Relaxed structures: P6/mmm HfB2(10-11) on Fm-3m CaO(100)

5 cells of HfB2(10-11) on 6 of CaO(100), with [2-1-1-3] along [001]; the film is strained by +3.1% and −3.2% in the plane and +0.3% along its normal. The learned potential PET-MAD placed the film on the substrate, for up to three pairs of terminations. DFT then relaxed up to 6 Å on each side of the interface, with the rest of the substrate held and the rest of the film rigid, and the same atoms of each slab alone.

The interface (60 B, 48 Ca, 30 Hf and 48 O atoms), relaxed in r2SCAN+rVV10:
186
Lattice="3.3892 3.3892 0 -10.1675 10.1675 0 0 0 44.8" pbc="T T F"
O -0.001 3.386 7.112
Ca -1.694 5.081 7.081
Ca 1.695 5.081 7.081
O -3.39 6.775 7.112
O -0.001 6.775 7.112
Ca -5.083 8.47 7.081
Ca -1.694 8.47 7.081
O -6.779 10.165 7.112
O -3.39 10.165 7.112
Ca -8.472 11.859 7.081
Ca -5.083 11.859 7.081
O -6.779 13.554 7.112
Ca 0.001 -0.001 9.447
Ca -3.388 3.388 9.447
Ca 0.001 3.388 9.447
Ca -6.778 6.777 9.447
Ca -3.389 6.777 9.447
Ca -6.778 10.166 9.447
O 1.694 1.694 9.457
O -1.695 5.084 9.457
O 1.694 5.084 9.457
O -5.085 8.473 9.457
O -1.695 8.473 9.457
O -5.085 11.862 9.457
O 0 0 11.838
Ca -1.695 1.695 11.838
Ca 1.695 1.695 11.838
O -3.389 3.389 11.838
O 0 3.389 11.838
Ca -5.084 5.084 11.838
Ca -1.695 5.084 11.838
O -6.778 6.778 11.838
O -3.389 6.778 11.838
Ca -8.473 8.473 11.838
Ca -5.084 8.473 11.838
O -6.778 10.167 11.838
Ca 0 0 14.235
O -1.695 1.695 14.235
O 1.695 1.695 14.235
Ca -3.389 3.389 14.235
Ca 0 3.389 14.235
O -5.084 5.084 14.235
O -1.695 5.084 14.235
Ca -6.778 6.778 14.235
Ca -3.389 6.778 14.235
O -8.473 8.473 14.235
O -5.084 8.473 14.235
Ca -6.778 10.167 14.235
O 0 0 16.631
Ca -1.695 1.695 16.631
Ca 1.695 1.695 16.631
O -3.389 3.389 16.631
O 0 3.389 16.631
Ca -5.084 5.084 16.631
Ca -1.695 5.084 16.631
O -6.778 6.778 16.631
O -3.389 6.778 16.631
Ca -8.473 8.473 16.631
Ca -5.084 8.473 16.631
O -6.778 10.167 16.631
Ca 0 0 19.028
O -1.695 1.695 19.028
O 1.695 1.695 19.028
Ca -3.389 3.389 19.028
Ca 0 3.389 19.028
O -5.084 5.084 19.028
O -1.695 5.084 19.028
Ca -6.778 6.778 19.028
Ca -3.389 6.778 19.028
O -8.473 8.473 19.028
O -5.084 8.473 19.028
Ca -6.778 10.167 19.028
O -0.023 0.045 21.447
Ca -1.687 1.708 21.366
Ca 1.693 1.713 21.409
O 0.014 3.401 21.436
Ca -5.095 5.099 21.386
Ca -1.686 5.063 21.383
O 0.036 6.725 21.376
O -3.413 6.807 21.39
Ca -5.082 8.454 21.398
O -6.766 10.104 21.463
O -3.395 10.156 21.466
Ca -5.077 11.813 21.453
O 1.681 1.768 23.636
O -1.705 5.03 23.623
O -5.043 5.055 23.59
Ca -0.08 6.812 23.743
O -5.149 11.783 23.706
Ca -3.258 6.686 23.774
Ca -10.104 10.153 23.819
Ca -6.943 10.21 23.885
Ca 0.01 3.452 23.987
Ca -3.342 10.06 24.091
O -1.748 1.911 24.411
O -4.849 8.208 24.477
Hf -2.01 2.144 26.504
B -1.008 6.151 26.572
Hf -4.782 7.775 26.561
B -7.159 8.22 26.643
B -2.325 8.912 26.627
B -8.5 10.853 26.625
B 0.359 3.391 26.672
Hf -3.39 4.969 26.88
Hf 2.685 2.862 26.973
Hf -6.105 10.42 26.989
B -0.892 4.5 27.117
B -2.259 7.236 27.09
B -3.593 9.974 27.134
B 0.437 1.755 27.167
B -8.39 9.25 27.184
B -0.616 1.271 28.628
B -1.951 3.968 28.586
B -3.308 6.718 28.602
B -4.658 9.399 28.627
B -6.025 12.116 28.69
Hf 0.493 3.517 29.026
Hf -0.862 6.228 28.992
Hf -6.955 8.257 29.035
Hf -2.204 8.949 29.014
Hf -8.331 10.963 29.054
B -1.798 2.368 29.32
B -3.142 5.086 29.305
B -4.491 7.798 29.327
B 2.938 3.046 29.366
B -5.854 10.498 29.369
B 1.936 2.545 30.808
B -4.155 4.577 30.783
B 0.585 5.259 30.786
B -5.506 7.291 30.793
B -6.865 9.997 30.812
Hf -0.362 1.397 31.148
Hf -1.714 4.106 31.127
Hf -3.067 6.818 31.139
Hf -4.416 9.524 31.14
Hf -5.782 12.242 31.158
B 0.757 3.645 31.501
B -5.343 5.678 31.501
B -0.599 6.356 31.501
B -6.699 8.39 31.501
B -8.055 11.101 31.501
B -0.273 3.131 32.938
B -1.628 5.842 32.938
B -7.729 7.875 32.938
B -2.984 8.553 32.938
B -9.085 10.587 32.938
Hf 2.2 2.674 33.282
Hf -3.901 4.707 33.282
Hf 0.844 5.385 33.282
Hf -5.256 7.419 33.282
Hf -6.612 10.13 33.282
B -0.092 1.526 33.634
B -1.448 4.237 33.634
B -2.804 6.949 33.634
B -8.904 8.982 33.634
B -4.159 9.66 33.634
B -2.465 3.73 35.088
B 2.28 4.407 35.088
B -3.82 6.441 35.088
B -5.176 9.152 35.088
B -6.532 11.864 35.088
Hf -0.013 3.262 35.391
Hf -1.369 5.973 35.391
Hf -7.469 8.007 35.391
Hf -2.725 8.684 35.391
Hf -8.825 10.718 35.391
B 2.435 2.79 35.769
B -3.666 4.824 35.769
B 1.079 5.501 35.769
B -5.021 7.535 35.769
B -6.377 10.246 35.769
B 1.379 2.263 37.309
B 0.024 4.975 37.309
B -6.077 7.008 37.309
B -1.332 7.686 37.309
B -7.432 9.72 37.309
Hf -0.9 1.123 37.527
Hf -2.256 3.835 37.527
Hf -3.611 6.546 37.527
Hf -4.967 9.257 37.527
Hf -6.322 11.969 37.527
B 0.125 3.329 37.782
B -1.23 6.04 37.782
B -7.331 8.074 37.782
B -2.586 8.752 37.782
B -8.687 10.785 37.782

The strained slab of P6/mmm HfB2(10-11) alone (60 B and 30 Hf atoms), relaxed in r2SCAN+rVV10:
90
Lattice="3.3892 3.3892 0 -10.1675 10.1675 0 0 0 25.6" pbc="T T F"
B 0.387 3.437 7.194
B -0.969 6.148 7.194
B -7.069 8.182 7.194
B -2.325 8.86 7.194
B -8.425 10.893 7.194
Hf -2.012 2.237 7.459
Hf 2.733 2.915 7.459
Hf -3.368 4.949 7.459
Hf -4.723 7.66 7.459
Hf -6.079 10.371 7.459
B 0.482 1.791 7.697
B -0.874 4.503 7.697
B -2.23 7.214 7.697
B -8.33 9.247 7.697
B -3.585 9.925 7.697
B -0.583 1.259 9.212
B -1.939 3.971 9.212
B -3.294 6.682 9.212
B -4.65 9.393 9.212
B -6.006 12.105 9.212
Hf 0.51 3.5 9.612
Hf -0.846 6.211 9.612
Hf -6.947 8.244 9.612
Hf -2.202 8.922 9.612
Hf -8.302 10.956 9.612
B -1.779 2.355 9.915
B 2.966 3.033 9.915
B -3.135 5.066 9.915
B -4.49 7.778 9.915
B -5.846 10.489 9.915
B 1.955 2.528 11.382
B -4.146 4.562 11.382
B 0.599 5.24 11.382
B -5.501 7.273 11.382
B -6.857 9.985 11.382
Hf -0.344 1.38 11.724
Hf -1.7 4.092 11.724
Hf -3.055 6.803 11.724
Hf -4.411 9.514 11.724
Hf -5.767 12.226 11.724
B 0.768 3.629 12.085
B -5.333 5.662 12.085
B -0.588 6.34 12.085
B -6.689 8.374 12.085
B -8.044 11.085 12.085
B -0.262 3.115 13.521
B -1.618 5.826 13.521
B -7.718 7.859 13.521
B -2.973 8.537 13.521
B -9.074 10.571 13.521
Hf 2.21 2.658 13.866
Hf -3.89 4.692 13.866
Hf 0.855 5.369 13.866
Hf -5.246 7.403 13.866
Hf -6.601 10.114 13.866
B -0.082 1.51 14.218
B -1.437 4.222 14.218
B -2.793 6.933 14.218
B -8.894 8.966 14.218
B -4.149 9.644 14.218
B -2.454 3.714 15.671
B 2.291 4.392 15.671
B -3.81 6.425 15.671
B -5.165 9.136 15.671
B -6.521 11.848 15.671
Hf -0.003 3.246 15.975
Hf -1.358 5.957 15.975
Hf -7.459 7.991 15.975
Hf -2.714 8.669 15.975
Hf -8.815 10.702 15.975
B 2.446 2.774 16.353
B -3.655 4.808 16.353
B 1.09 5.486 16.353
B -5.011 7.519 16.353
B -6.366 10.23 16.353
B 1.39 2.248 17.892
B 0.034 4.959 17.892
B -6.066 6.992 17.892
B -1.321 7.67 17.892
B -7.422 9.704 17.892
Hf -0.889 1.107 18.11
Hf -2.245 3.819 18.11
Hf -3.601 6.53 18.11
Hf -4.956 9.242 18.11
Hf -6.312 11.953 18.11
B 0.136 3.313 18.366
B -1.22 6.024 18.366
B -7.32 8.058 18.366
B -2.575 8.736 18.366
B -8.676 10.769 18.366
